Relaxed surfaces of NbTcO4 (Pbcn)

Miller indices refer to the conventional cell with roughly a = 4.9 Å, b = 11.1 Å, c = 4.8 Å. A slab's termination, or an adsorbate's site, needn't be the most stable one. Unless it was free, the lattice is the bulk crystal's, which may come from another functional.

A (130) slab (12 Nb, 48 O and 12 Tc atoms), relaxed in RPBE:
72
Lattice="4.8642 0 0 0 18.6285 0 0 0 23.5248" pbc="T T F"
O 4.624 4.028 7.391
O 2.672 13.342 7.391
O 2.656 0.132 8.041
O 0.392 6.656 7.968
O 4.64 9.447 8.041
O 2.04 15.97 7.968
Tc 1.185 4.811 8.357
Tc 1.247 14.125 8.357
O 2.066 2.972 8.566
O 0.366 12.287 8.566
O 2.853 5.943 8.695
Nb 3.92 7.693 8.661
O 4.444 15.258 8.695
Nb 3.376 17.007 8.661
Nb 1.377 1.117 9.115
Nb 1.055 10.431 9.115
Tc 3.725 4.079 9.168
Tc 3.571 13.393 9.168
O 2.184 8.766 9.289
O 0.248 18.081 9.289
O 4.586 2.227 9.63
O 2.71 11.542 9.63
O 0.432 4.981 10.161
O 2 14.295 10.161
O 4.503 7.825 10.438
O 2.793 17.139 10.438
O 2.142 1.251 10.858
O 0.291 10.565 10.858
O 2.762 4.118 11.075
O 4.534 13.433 11.075
Tc 1.307 8.772 11.208
Tc 1.125 18.086 11.208
Nb 3.796 2.393 11.511
Nb 3.501 11.707 11.511
O 2.054 6.909 11.593
O 0.379 16.224 11.593
O 4.486 0.573 11.932
O 2.811 9.888 11.932
Nb 1.364 5.09 12.014
Nb 1.069 14.404 12.014
Tc 3.557 8.025 12.317
Tc 3.739 17.339 12.317
O 0.33 3.365 12.449
O 2.102 12.679 12.449
O 4.574 6.232 12.667
O 2.723 15.546 12.667
O 0.361 8.973 13.087
O 2.071 18.287 13.087
O 2.864 2.502 13.363
O 4.432 11.816 13.363
O 2.154 5.255 13.895
O 0.278 14.57 13.895
O 2.68 8.031 14.235
O 4.616 17.345 14.235
Tc 1.293 3.404 14.357
Nb 3.809 6.366 14.409
Tc 1.139 12.718 14.357
Nb 3.487 15.68 14.409
O 0.421 1.539 14.829
O 2.012 10.854 14.829
Nb 0.944 9.104 14.863
Nb 1.488 18.418 14.863
O 4.498 4.51 14.958
O 2.798 13.825 14.958
Tc 3.617 2.672 15.167
Tc 3.679 11.986 15.167
O 0.224 7.35 15.484
O 2.208 16.665 15.484
O 2.824 0.827 15.557
O 4.472 10.141 15.557
O 2.192 3.455 16.134
O 0.24 12.769 16.134

A (130) slab with H added as an adsorbate (1 H, 24 Nb, 96 O and 24 Tc atoms), relaxed in RPBE with the first 92 atoms held:
145
Lattice="9.7284 0 0 0 18.6285 0 0 0 23.5248" pbc="T T F"
O 4.624 4.028 6.141
O 9.488 4.028 6.141
O 2.672 13.342 6.141
O 7.537 13.342 6.141
O 0.392 6.656 6.718
O 5.256 6.656 6.718
O 2.04 15.97 6.718
O 6.905 15.97 6.718
O 2.656 0.132 6.791
O 7.52 0.132 6.791
O 4.64 9.447 6.791
O 9.504 9.447 6.791
Tc 1.185 4.811 7.107
Tc 6.049 4.811 7.107
Tc 1.247 14.125 7.107
Tc 6.111 14.125 7.107
O 2.066 2.972 7.316
O 6.93 2.972 7.316
O 0.366 12.287 7.316
O 5.23 12.287 7.316
O 2.853 5.943 7.445
O 7.717 5.943 7.445
Nb 3.92 7.693 7.411
Nb 8.785 7.693 7.411
O 4.444 15.258 7.445
O 9.308 15.258 7.445
Nb 3.376 17.007 7.411
Nb 8.24 17.007 7.411
Nb 1.377 1.117 7.865
Nb 6.241 1.117 7.865
Tc 3.725 4.079 7.918
Tc 8.59 4.079 7.918
Nb 1.055 10.431 7.865
Nb 5.919 10.431 7.865
Tc 3.571 13.393 7.918
Tc 8.435 13.393 7.918
O 2.184 8.766 8.039
O 7.049 8.766 8.039
O 0.248 18.081 8.039
O 5.112 18.081 8.039
O 4.586 2.227 8.38
O 9.451 2.227 8.38
O 2.71 11.542 8.38
O 7.574 11.542 8.38
O 0.432 4.981 8.911
O 5.296 4.981 8.911
O 2 14.295 8.911
O 6.865 14.295 8.911
O 4.503 7.825 9.188
O 9.368 7.825 9.188
O 2.793 17.139 9.188
O 7.657 17.139 9.188
O 2.142 1.251 9.608
O 7.006 1.251 9.608
O 0.291 10.565 9.608
O 5.155 10.565 9.608
O 2.762 4.118 9.825
O 7.626 4.118 9.825
O 4.534 13.433 9.825
O 9.399 13.433 9.825
Tc 1.307 8.772 9.958
Tc 6.171 8.772 9.958
Tc 1.125 18.086 9.958
Tc 5.989 18.086 9.958
Nb 3.796 2.393 10.261
Nb 8.66 2.393 10.261
O 2.054 6.909 10.343
O 6.918 6.909 10.343
Nb 3.501 11.707 10.261
Nb 8.365 11.707 10.261
O 0.379 16.224 10.343
O 5.243 16.224 10.343
O 4.486 0.573 10.682
O 9.35 0.573 10.682
O 2.811 9.888 10.682
O 7.675 9.888 10.682
Nb 1.364 5.09 10.764
Nb 6.228 5.09 10.764
Nb 1.069 14.404 10.764
Nb 5.933 14.404 10.764
Tc 3.557 8.025 11.067
Tc 8.421 8.025 11.067
Tc 3.739 17.339 11.067
Tc 8.604 17.339 11.067
O 0.33 3.365 11.199
O 5.194 3.365 11.199
O 2.102 12.679 11.199
O 6.967 12.679 11.199
O 4.574 6.232 11.417
O 9.438 6.232 11.417
O 2.723 15.546 11.417
O 7.587 15.546 11.417
O 0.361 8.975 11.837
O 5.226 8.975 11.836
O 2.069 18.292 11.84
O 6.933 18.275 11.845
O 2.855 2.52 12.125
O 7.71 2.512 12.105
O 4.429 11.816 12.113
O 9.295 11.815 12.113
O 5.14 14.582 12.649
O 2.148 5.263 12.672
O 7.012 5.263 12.653
O 0.284 14.578 12.66
O 2.681 8.04 12.99
O 7.546 8.037 12.991
O 4.616 17.358 12.992
O 9.48 17.359 12.984
Tc 1.255 3.421 13.068
Tc 6.135 3.427 13.108
Tc 1.137 12.721 13.104
Tc 5.999 12.726 13.101
Nb 8.375 15.665 13.147
Nb 3.808 6.392 13.153
Nb 8.669 6.379 13.158
Nb 3.482 15.678 13.161
O 5.289 1.556 13.54
O 0.394 1.551 13.589
Nb 0.939 9.115 13.611
Nb 5.809 9.117 13.61
O 2.01 10.854 13.58
O 6.874 10.856 13.576
Nb 1.474 18.428 13.609
Nb 6.36 18.35 13.618
O 9.349 4.513 13.708
O 2.795 13.834 13.71
O 7.661 13.831 13.703
O 4.485 4.522 13.758
Tc 3.697 2.625 13.894
Tc 8.438 2.671 13.924
Tc 3.68 11.99 13.922
Tc 8.543 11.989 13.92
O 0.23 7.348 14.241
O 5.089 7.354 14.239
O 2.207 16.686 14.234
O 7.634 0.844 14.319
O 2.828 0.852 14.285
O 4.47 10.143 14.312
O 9.331 10.14 14.315
O 7.09 16.65 14.256
O 7.041 3.474 14.896
O 0.238 12.771 14.886
O 5.103 12.775 14.884
O 2.111 3.455 14.984
H 2.291 4.36 15.295

A (130) slab with H added as an adsorbate (1 H, 24 Nb, 96 O and 24 Tc atoms), relaxed in RPBE with the first 92 atoms held:
145
Lattice="9.7284 0 0 0 18.6285 0 0 0 23.5248" pbc="T T F"
O 4.624 4.028 6.141
O 9.488 4.028 6.141
O 2.672 13.342 6.141
O 7.537 13.342 6.141
O 0.392 6.656 6.718
O 5.256 6.656 6.718
O 2.04 15.97 6.718
O 6.905 15.97 6.718
O 2.656 0.132 6.791
O 7.52 0.132 6.791
O 4.64 9.447 6.791
O 9.504 9.447 6.791
Tc 1.185 4.811 7.107
Tc 6.049 4.811 7.107
Tc 1.247 14.125 7.107
Tc 6.111 14.125 7.107
O 2.066 2.972 7.316
O 6.93 2.972 7.316
O 0.366 12.287 7.316
O 5.23 12.287 7.316
O 2.853 5.943 7.445
O 7.717 5.943 7.445
Nb 3.92 7.693 7.411
Nb 8.785 7.693 7.411
O 4.444 15.258 7.445
O 9.308 15.258 7.445
Nb 3.376 17.007 7.411
Nb 8.24 17.007 7.411
Nb 1.377 1.117 7.865
Nb 6.241 1.117 7.865
Tc 3.725 4.079 7.918
Tc 8.59 4.079 7.918
Nb 1.055 10.431 7.865
Nb 5.919 10.431 7.865
Tc 3.571 13.393 7.918
Tc 8.435 13.393 7.918
O 2.184 8.766 8.039
O 7.049 8.766 8.039
O 0.248 18.081 8.039
O 5.112 18.081 8.039
O 4.586 2.227 8.38
O 9.451 2.227 8.38
O 2.71 11.542 8.38
O 7.574 11.542 8.38
O 0.432 4.981 8.911
O 5.296 4.981 8.911
O 2 14.295 8.911
O 6.865 14.295 8.911
O 4.503 7.825 9.188
O 9.368 7.825 9.188
O 2.793 17.139 9.188
O 7.657 17.139 9.188
O 2.142 1.251 9.608
O 7.006 1.251 9.608
O 0.291 10.565 9.608
O 5.155 10.565 9.608
O 2.762 4.118 9.825
O 7.626 4.118 9.825
O 4.534 13.433 9.825
O 9.399 13.433 9.825
Tc 1.307 8.772 9.958
Tc 6.171 8.772 9.958
Tc 1.125 18.086 9.958
Tc 5.989 18.086 9.958
Nb 3.796 2.393 10.261
Nb 8.66 2.393 10.261
O 2.054 6.909 10.343
O 6.918 6.909 10.343
Nb 3.501 11.707 10.261
Nb 8.365 11.707 10.261
O 0.379 16.224 10.343
O 5.243 16.224 10.343
O 4.486 0.573 10.682
O 9.35 0.573 10.682
O 2.811 9.888 10.682
O 7.675 9.888 10.682
Nb 1.364 5.09 10.764
Nb 6.228 5.09 10.764
Nb 1.069 14.404 10.764
Nb 5.933 14.404 10.764
Tc 3.557 8.025 11.067
Tc 8.421 8.025 11.067
Tc 3.739 17.339 11.067
Tc 8.604 17.339 11.067
O 0.33 3.365 11.199
O 5.194 3.365 11.199
O 2.102 12.679 11.199
O 6.967 12.679 11.199
O 4.574 6.232 11.417
O 9.438 6.232 11.417
O 2.723 15.546 11.417
O 7.587 15.546 11.417
O 5.232 8.973 11.836
O 2.072 18.288 11.837
O 6.933 18.289 11.835
O 0.362 9.017 11.853
O 2.866 2.506 12.11
O 7.737 2.5 12.11
O 4.432 11.811 12.113
O 9.297 11.792 12.12
O 5.142 14.567 12.645
O 2.155 5.288 12.653
O 7.019 5.272 12.65
O 0.276 14.579 12.655
O 2.663 8.049 13.048
O 7.557 8.06 12.991
O 4.619 17.344 12.987
O 9.484 17.363 12.983
Tc 1.297 3.418 13.102
Tc 6.172 3.406 13.095
Tc 1.133 12.733 13.096
Tc 6.008 12.718 13.101
Nb 3.839 6.314 13.171
Nb 8.668 6.366 13.155
Nb 3.487 15.681 13.16
Nb 8.365 15.705 13.153
Nb 1.076 9.055 13.542
O 5.292 1.541 13.582
O 0.43 1.551 13.582
Nb 5.822 9.105 13.607
O 1.986 10.848 13.587
O 6.917 10.847 13.585
Nb 1.493 18.423 13.612
Nb 6.354 18.424 13.611
O 4.517 4.526 13.707
O 9.369 4.53 13.711
O 2.8 13.83 13.714
O 7.658 13.819 13.706
Tc 3.615 2.664 13.923
Tc 8.488 2.675 13.919
Tc 3.693 11.994 13.926
Tc 8.533 12.029 13.92
O 0.215 7.409 14.211
O 5.08 7.369 14.231
O 2.207 16.671 14.235
O 7.079 16.665 14.236
O 2.833 0.834 14.301
O 7.696 0.83 14.299
O 4.489 10.159 14.302
O 9.423 10.122 14.751
O 2.201 3.468 14.883
O 7.064 3.461 14.88
O 0.235 12.799 14.894
O 5.11 12.779 14.885
H 0.129 10.569 15.499
